Relaxed surfaces of TaRuAs (Pnma)

Miller indices refer to the conventional cell with roughly a = 6.5 Å, b = 3.8 Å, c = 7.4 Å. A slab's termination, or an adsorbate's site, needn't be the most stable one. Unless it was free, the lattice is the bulk crystal's, which may come from another functional.

A (210) slab (20 As, 20 Ru and 20 Ta atoms), relaxed in r2SCAN:
60
Lattice="7.3412 0 0 0 10.0456 0 0 0 26.133" pbc="T T F"
As 2.886 2.105 7.284
As 0.785 7.128 7.284
Ta 1.317 4.64 8.038
Ta 2.354 9.663 8.038
Ru 0.507 1.827 8.101
Ru 3.163 6.849 8.101
Ru 3.906 4.136 8.325
Ru 7.106 9.159 8.325
As 6.269 3.632 8.482
As 4.743 8.655 8.482
Ta 5.07 1.209 8.692
Ta 5.942 6.231 8.692
Ta 2.293 2.472 9.946
Ta 1.378 7.495 9.946
As 0.748 0.253 10.117
As 2.923 5.276 10.117
Ru 0.571 4.761 10.481
Ru 3.1 9.784 10.481
Ru 6.791 2.245 10.655
Ru 4.221 7.268 10.655
Ta 5.15 4.33 11.073
Ta 5.862 9.353 11.073
As 4.506 1.659 11.242
As 6.506 6.682 11.242
As 0.967 3.28 12.376
As 2.704 8.303 12.376
Ta 1.255 0.677 12.639
Ta 2.416 5.7 12.639
Ru 3.28 2.846 12.946
Ru 0.391 7.869 12.946
Ru 4.061 0.131 13.187
Ru 6.951 5.154 13.187
Ta 6.086 2.3 13.494
Ta 4.926 7.323 13.494
As 4.637 4.72 13.757
As 6.374 9.743 13.757
As 2.835 1.318 14.891
As 0.835 6.341 14.891
Ta 1.479 3.67 15.06
Ta 2.191 8.693 15.06
Ru 0.55 0.732 15.478
Ru 3.121 5.755 15.478
Ru 4.241 3.239 15.652
Ru 6.77 8.262 15.652
As 6.594 2.724 16.016
As 4.418 7.747 16.016
Ta 5.049 0.505 16.187
Ta 5.963 5.528 16.187
Ta 2.271 1.769 17.441
Ta 1.399 6.791 17.441
As 2.598 4.368 17.651
As 1.073 9.39 17.651
Ru 0.235 3.864 17.808
Ru 3.435 8.887 17.808
Ru 6.834 1.151 18.032
Ru 4.178 6.173 18.032
Ta 4.987 3.36 18.095
Ta 6.025 8.382 18.095
As 4.456 0.872 18.849
As 6.556 5.895 18.849

A (100) slab (16 As, 16 Ru and 16 Ta atoms), relaxed in r2SCAN:
48
Lattice="7.3412 0 0 0 7.734 0 0 0 27.4046" pbc="T T F"
As 6.656 0.967 6.71
Ta 5.026 2.597 8.026
Ta 5.032 7.066 8.022
Ru 0.207 2.424 8.55
As 6.581 4.83 8.494
Ru 0.21 7.237 8.544
As 2.579 2.939 8.806
As 2.584 6.725 8.795
Ru 4.166 4.84 9.415
Ru 4.07 0.957 9.558
Ta 1.375 0.955 10.342
Ta 1.332 4.843 10.33
Ta 6.097 2.973 10.609
Ta 6.107 6.682 10.621
Ru 3.217 2.922 11.408
Ru 3.251 6.744 11.448
As 4.639 0.977 11.93
As 4.566 4.821 11.976
As 0.933 2.932 12.198
As 0.963 6.718 12.196
Ru 6.952 0.964 12.645
Ru 6.841 4.813 12.77
Ta 2.445 1 13.512
Ta 2.388 4.777 13.526
Ta 4.894 2.855 13.842
Ta 4.951 6.813 13.828
Ru 0.498 6.777 14.584
Ru 0.387 2.892 14.709
As 6.406 0.924 15.156
As 6.377 4.872 15.158
As 2.7 2.879 15.424
As 2.774 6.769 15.378
Ru 4.122 0.934 15.946
Ru 4.088 4.846 15.906
Ta 1.242 0.883 16.745
Ta 1.233 4.908 16.733
Ta 5.965 2.901 17.012
Ta 6.008 6.747 17.024
Ru 3.27 2.898 17.796
Ru 3.173 6.75 17.939
As 4.76 0.917 18.548
As 4.755 4.865 18.559
Ru 7.132 1.432 18.804
Ru 7.13 4.353 18.81
As 0.758 6.76 18.86
Ta 2.314 1.259 19.328
Ta 2.307 4.524 19.332
As 0.683 2.889 20.644

A (112) slab (20 As, 20 Ru and 20 Ta atoms), relaxed in r2SCAN:
60
Lattice="7.4868 0 0 -3.492 9.8869 0 0 0 26.0532" pbc="T T F"
As -0.812 4.672 7.333
As 2.324 2.202 7.401
Ru 0.671 6.669 7.716
Ru 1.279 0.056 8.135
Ta 4.248 3.947 8.112
As 0.025 8.929 8.099
Ru 4.66 1.247 8.19
As 3.128 6.34 8.276
Ta 2.722 8.956 8.273
Ta -0.338 2.227 8.485
Ru 1.581 4.277 8.533
Ta -1.819 6.969 8.539
Ru -1.016 4.565 9.912
As 4.977 2.589 10.14
Ta 0.966 6.839 10.142
As 0.141 0.072 10.208
Ta 2.373 1.842 10.155
Ru -1.134 8.845 10.443
Ru 3.655 7.527 10.531
Ta 3.66 4.862 10.732
Ta 1.486 9.727 10.689
As 1.128 4.109 10.971
Ru -0.39 2.159 11.239
As -1.614 6.538 11.209
As 2.887 0.39 12.418
Ru 4.403 2.313 12.408
As 2.177 7.767 12.477
Ta -1.12 4.448 12.813
Ta -3.156 9.461 12.804
Ru 1.669 5.43 12.923
Ru 4.323 6.675 13.13
Ta 1.662 2.644 13.249
Ta -0.375 7.657 13.24
As 6.597 1.828 13.635
As 3.815 4.338 13.577
Ru 1.589 9.792 13.645
Ru 2.388 0.059 14.814
As 0.119 5.566 14.844
As -2.622 7.996 15.082
Ta 2.332 7.243 15.321
Ta 4.506 2.378 15.364
Ru 2.337 4.578 15.522
Ru -0.361 3.26 15.611
As 1.856 2.146 15.845
Ta 7.112 0.376 15.899
Ta 5.027 5.265 15.912
As 1.015 9.515 15.913
Ru -0.479 7.54 16.141
Ta 0.325 5.136 17.514
Ru 4.411 7.827 17.52
Ta -1.156 9.878 17.568
Ta 3.27 3.149 17.78
As 2.864 5.765 17.778
Ru 4.825 0.971 17.863
Ru 0.719 2.162 17.918
Ta 1.744 8.158 17.941
As 5.968 3.176 17.954
Ru 5.321 5.436 18.337
As 7.16 0.016 18.652
As -0.683 7.433 18.72

A (110) slab (16 As, 16 Ru and 16 Ta atoms), relaxed in r2SCAN:
48
Lattice="7.3412 0 0 0 7.4868 0 0 0 28.2308" pbc="T T F"
As 0.906 1.369 7.598
As 4.731 2.812 7.803
Ru 3.331 0.89 8.365
As 2.838 5.936 8.531
Ta 5.939 0.482 8.697
Ta 2.341 3.379 8.797
Ru 6.769 2.714 9.265
Ru 0.595 5.262 9.54
Ta 4.837 4.483 9.925
Ta 1.303 0.218 9.974
Ru 4.04 7.041 10.481
As 6.362 6.513 10.868
Ru 3.302 2.149 10.982
As 0.993 2.77 11.039
Ta 5.959 1.565 11.509
Ta 2.316 5.074 11.459
Ru 6.825 4.389 12.045
As 2.747 0.162 12.437
As 4.502 3.736 12.42
Ru 0.428 7.059 12.812
Ta 4.951 6.374 13.228
Ta 1.297 2.363 13.542
Ru 4.112 1.683 13.837
As 0.928 4.965 13.996
As 6.413 1.027 14.234
Ru 3.229 4.309 14.394
Ta 6.044 3.629 14.689
Ta 2.391 7.105 15.003
Ru 6.913 6.42 15.419
As 2.839 2.256 15.81
As 4.595 5.83 15.793
Ru 0.516 1.603 16.186
Ta 1.382 4.427 16.721
Ta 5.025 0.918 16.772
As 6.348 3.222 17.192
Ru 4.039 3.843 17.249
As 0.98 6.965 17.363
Ru 3.301 6.438 17.75
Ta 2.504 1.509 18.306
Ta 6.038 5.775 18.257
Ru 6.747 0.73 18.691
Ru 0.573 3.278 18.966
Ta 5 2.613 19.434
Ta 1.402 5.51 19.534
As 4.503 0.056 19.7
Ru 4.01 5.102 19.865
As 2.61 3.181 20.427
As 6.435 4.624 20.632

A (100) slab (24 As, 24 Ru and 24 Ta atoms), relaxed in r2SCAN:
72
Lattice="7.3412 0 0 0 11.6011 0 0 0 28.0384" pbc="T T F"
As 6.943 0.967 6.877
Ta 2.161 0.967 7.671
Ta 5.024 2.471 8.258
Ta 5.024 11.064 8.258
Ru 0.263 2.404 8.841
Ru 0.263 11.131 8.841
As 6.471 4.711 8.861
As 6.471 8.823 8.861
As 2.622 3.036 9.088
Ru 0.447 6.767 9.134
As 2.622 10.499 9.088
As 2.951 6.767 9.155
Ru 4.13 0.967 9.929
Ru 4.178 4.722 9.879
Ru 4.178 8.812 9.879
Ta 1.312 4.731 10.598
Ta 1.312 8.804 10.598
Ta 1.385 0.967 10.733
Ta 5.888 6.767 10.77
Ta 6.114 2.954 10.988
Ta 6.114 10.581 10.988
Ru 3.151 6.767 11.622
Ru 3.255 2.914 11.883
Ru 3.255 10.62 11.883
As 4.693 0.967 12.277
As 4.571 4.855 12.325
As 4.571 8.68 12.325
As 0.863 6.767 12.421
As 0.964 2.92 12.583
As 0.964 10.614 12.583
Ru 6.885 4.851 13.029
Ru 6.885 8.683 13.029
Ru 6.972 0.967 13.069
Ta 2.387 4.985 13.836
Ta 2.387 8.549 13.836
Ta 2.474 0.967 13.894
Ta 4.867 6.767 14.144
Ta 4.954 2.749 14.203
Ta 4.954 10.786 14.203
Ru 0.456 2.883 15.01
Ru 0.369 6.767 14.97
Ru 0.456 10.652 15.01
As 6.378 4.814 15.456
As 6.378 8.721 15.456
As 6.478 0.967 15.618
As 2.77 2.879 15.713
As 2.77 10.655 15.713
As 2.648 6.767 15.761
Ru 4.086 4.82 16.155
Ru 4.086 8.715 16.155
Ru 4.191 0.967 16.416
Ta 1.227 4.78 17.05
Ta 1.227 8.755 17.05
Ta 1.453 0.967 17.269
Ta 5.957 6.767 17.305
Ta 6.03 3.003 17.441
Ta 6.03 10.531 17.441
Ru 3.211 6.767 18.11
Ru 3.163 3.012 18.159
Ru 3.163 10.523 18.159
As 4.39 0.967 18.884
Ru 6.894 0.967 18.904
As 4.719 4.698 18.951
As 4.719 8.836 18.951
As 0.87 3.023 19.177
Ru 7.078 5.33 19.197
Ru 7.078 8.204 19.197
As 0.87 10.512 19.177
Ta 2.317 5.263 19.781
Ta 2.317 8.271 19.781
Ta 5.18 6.767 20.367
As 0.398 6.767 21.161
